Relaxed surfaces of YZr3N4 (Cmmm)

Miller indices refer to the conventional cell with roughly a = 6.6 Å, b = 9.3 Å, c = 3.3 Å. A slab's termination, or an adsorbate's site, needn't be the most stable one. Unless it was free, the lattice is the bulk crystal's, which may come from another functional.

A (201) slab (20 N, 5 Y and 15 Zr atoms), relaxed in r2SCAN:
40
Lattice="6.5785 0 0 -0.0012 6.5785 0 0 0 24.7126" pbc="T T F"
Y 1.635 1.635 7.641
N 3.329 3.33 7.703
N 6.528 3.329 7.716
N 3.328 6.528 7.716
N 6.518 6.52 7.656
Zr 4.931 4.932 7.824
Zr 4.913 1.657 7.866
Zr 1.656 4.913 7.866
N 4.898 4.899 9.945
Zr 3.267 0.027 10.042
N 1.677 1.678 10.019
N 4.906 1.675 10.042
Zr 0.026 3.267 10.042
Zr 3.271 3.272 10.036
N 1.674 4.907 10.042
Y 0.014 0.014 10.055
N 3.258 3.259 12.301
N 0.041 0.041 12.412
N 3.259 0.041 12.356
Zr 1.65 1.65 12.356
Zr 4.939 1.65 12.356
N 0.041 3.259 12.356
Zr 1.649 4.939 12.356
Y 4.938 4.939 12.356
Zr 0.028 0.028 14.676
Zr 3.273 0.033 14.671
N 1.622 1.622 14.693
N 4.971 1.625 14.671
Zr 0.033 3.273 14.671
Y 3.286 3.286 14.658
N 1.624 4.972 14.671
N 4.978 4.979 14.767
Zr 4.965 1.643 16.847
Zr 1.642 4.965 16.847
Zr 4.946 4.946 16.889
N 6.548 3.35 16.997
N 3.349 6.549 16.997
N 6.547 6.549 17.01
Y 1.665 1.665 17.072
N 3.358 3.359 17.057

A (010) slab (12 N, 3 Y and 9 Zr atoms), relaxed in r2SCAN with the first 8 atoms held:
24
Lattice="3.2836 0 0 0 6.5886 0 0 0 26.9806" pbc="T T F"
Zr 0 0 12.302
N 1.642 1.569 12.302
Y 0 3.294 12.302
N 1.642 5.019 12.302
N 0 0 14.578
Zr 1.642 1.647 14.628
Zr 1.642 4.941 14.628
N 0 3.294 14.678
Y 0 0 7.634
N 1.642 1.749 7.669
N 1.642 4.84 7.669
Zr 0 3.294 7.811
N 0 3.294 9.907
N 0 0 9.959
Zr 1.642 1.588 10.006
Zr 1.642 5 10.006
Y 0 0 16.924
Zr 0 3.294 16.938
N 1.642 1.709 16.974
N 1.642 4.88 16.974
Zr 1.642 1.667 19.142
Zr 1.642 4.921 19.142
N 0 0 19.325
N 0 3.294 19.295

A (311) slab (48 N, 12 Y and 36 Zr atoms), relaxed in r2SCAN:
96
Lattice="6.5785 0 0 -3.2756 17.0811 0 0 0 26.0482" pbc="T T F"
Y 0.039 12.341 7.588
Zr 4.865 3.755 7.853
N -0.165 2.439 8.23
N 3.376 2.407 8.203
N -1.506 10.902 8.243
N 1.539 10.881 8.236
Zr 4.902 0.859 8.745
Zr 1.624 1.101 8.7
Zr 3.313 9.586 8.65
Zr 0.019 9.436 8.781
N 1.734 7.951 9.014
N 4.865 7.986 9.003
N 3.236 16.504 8.964
N 0.003 16.564 9.091
Y 0.016 6.322 9.328
Y -1.661 14.916 9.281
Zr 3.275 6.402 9.459
Zr 1.65 14.906 9.55
N 4.905 4.681 9.829
N 0.032 13.244 9.788
N 1.681 4.782 9.977
N 3.268 13.326 9.985
Zr 0.048 3.236 10.33
Zr 3.216 3.225 10.327
Zr -1.658 11.798 10.296
Zr 1.692 11.776 10.285
N 4.871 1.563 10.737
N 3.272 10.152 10.686
N 1.663 1.622 10.787
N 0.049 10.15 10.789
Zr 1.646 8.489 11.275
Y 4.938 8.521 11.293
Zr -0.031 17.044 11.309
Y -3.258 17.076 11.298
N 3.273 6.901 11.649
N 0.036 6.911 11.669
N -1.594 15.46 11.668
N 1.615 15.453 11.65
Zr 4.941 5.341 12.023
Zr 0.003 13.884 12.043
Zr 1.636 5.405 12.142
Zr 3.333 13.954 12.162
N 3.262 3.814 12.505
N 1.624 12.35 12.478
N -1.6 12.362 12.542
N 0.033 3.824 12.559
Zr 1.643 2.23 12.99
Y 3.299 10.762 12.992
Y 4.942 2.2 13.057
Zr 0.02 10.732 13.058
N 3.263 0.6 13.507
N -1.599 9.148 13.543
N 1.63 9.138 13.489
N 0.039 0.612 13.57
Zr 0.027 7.557 13.906
Zr 1.633 16.089 13.886
Zr 3.3 7.62 14.026
Zr -1.616 16.159 14.005
N 1.627 6.051 14.379
N 4.968 6.061 14.4
N -0.019 14.583 14.38
N 3.351 14.59 14.398
Zr -1.582 12.999 14.739
Y 3.303 4.441 14.755
Zr 0.016 4.472 14.773
Y 1.645 12.967 14.75
N 1.614 2.811 15.259
N 0 11.34 15.261
N 3.37 11.399 15.311
N 4.969 2.81 15.362
Zr -1.554 9.736 15.721
Zr 1.615 9.726 15.718
Zr -0.029 1.186 15.764
Zr 3.321 1.164 15.753
N -0.018 8.18 16.071
N 1.698 16.717 16.063
N 3.336 8.281 16.22
N -1.645 16.799 16.26
Zr 3.316 15.137 16.498
Zr 4.966 6.56 16.589
Y 1.647 6.64 16.72
Y 0.048 15.126 16.767
N -0.071 5.011 17.034
N 3.376 4.976 17.045
N -1.615 13.479 16.958
N 1.73 13.539 17.084
Zr 1.644 3.526 17.268
Zr 0.039 11.861 17.348
Zr 3.34 12.103 17.303
Zr 4.928 3.376 17.398
N 0.123 2.081 17.812
N 3.169 2.06 17.806
N 1.827 10.523 17.819
N -1.713 10.555 17.846
Zr 3.377 9.207 18.195
Y 1.624 0.62 18.461

A (311) slab (24 N, 6 Y and 18 Zr atoms), relaxed in r2SCAN with the first 20 atoms held:
48
Lattice="6.5785 0 0 -1.6378 8.5406 0 0 0 25.5906" pbc="T T F"
Zr 1.65 2.211 10.775
Y 4.94 2.211 10.775
N 3.259 0.594 11.233
N 0.044 0.606 11.287
Zr 0.012 7.586 11.671
Zr 3.301 7.586 11.671
N 1.617 6.026 12.055
N 4.981 6.038 12.109
Zr 0.011 4.421 12.567
Y 3.301 4.421 12.567
N 1.62 2.805 13.024
N 4.984 2.816 13.078
Zr 0.011 1.256 13.462
Zr 3.3 1.256 13.462
N -0.022 8.237 13.846
N 3.342 8.249 13.9
Y 1.662 6.632 14.358
Zr 4.951 6.632 14.358
N -0.019 5.015 14.815
N 3.345 5.027 14.869
N 1.637 4.435 7.875
N 4.952 4.445 7.929
Zr 0.026 3.229 8.213
Zr 3.296 3.207 8.165
N 4.838 1.517 8.509
N 1.704 1.558 8.582
Y 4.932 8.528 8.9
Zr 3.273 0.069 9.135
N 0.05 6.999 9.49
N 3.259 6.984 9.507
Zr 1.653 5.444 9.711
Zr 4.945 5.425 9.759
N 3.248 3.827 10.231
N 0.053 3.86 10.3
Zr 1.638 3.417 15.252
Zr 4.966 3.423 15.259
N -0.006 1.89 15.71
N 3.329 1.885 15.689
Zr 4.954 0.185 16.144
Y 1.67 0.225 16.271
N 1.736 7.194 16.635
N 4.9 7.19 16.585
Zr 0.017 5.607 16.891
Zr 3.313 5.661 16.912
N 1.675 4.151 17.47
N 4.948 4.164 17.485
Zr 3.32 2.748 17.704
Y 0.004 2.611 18.02
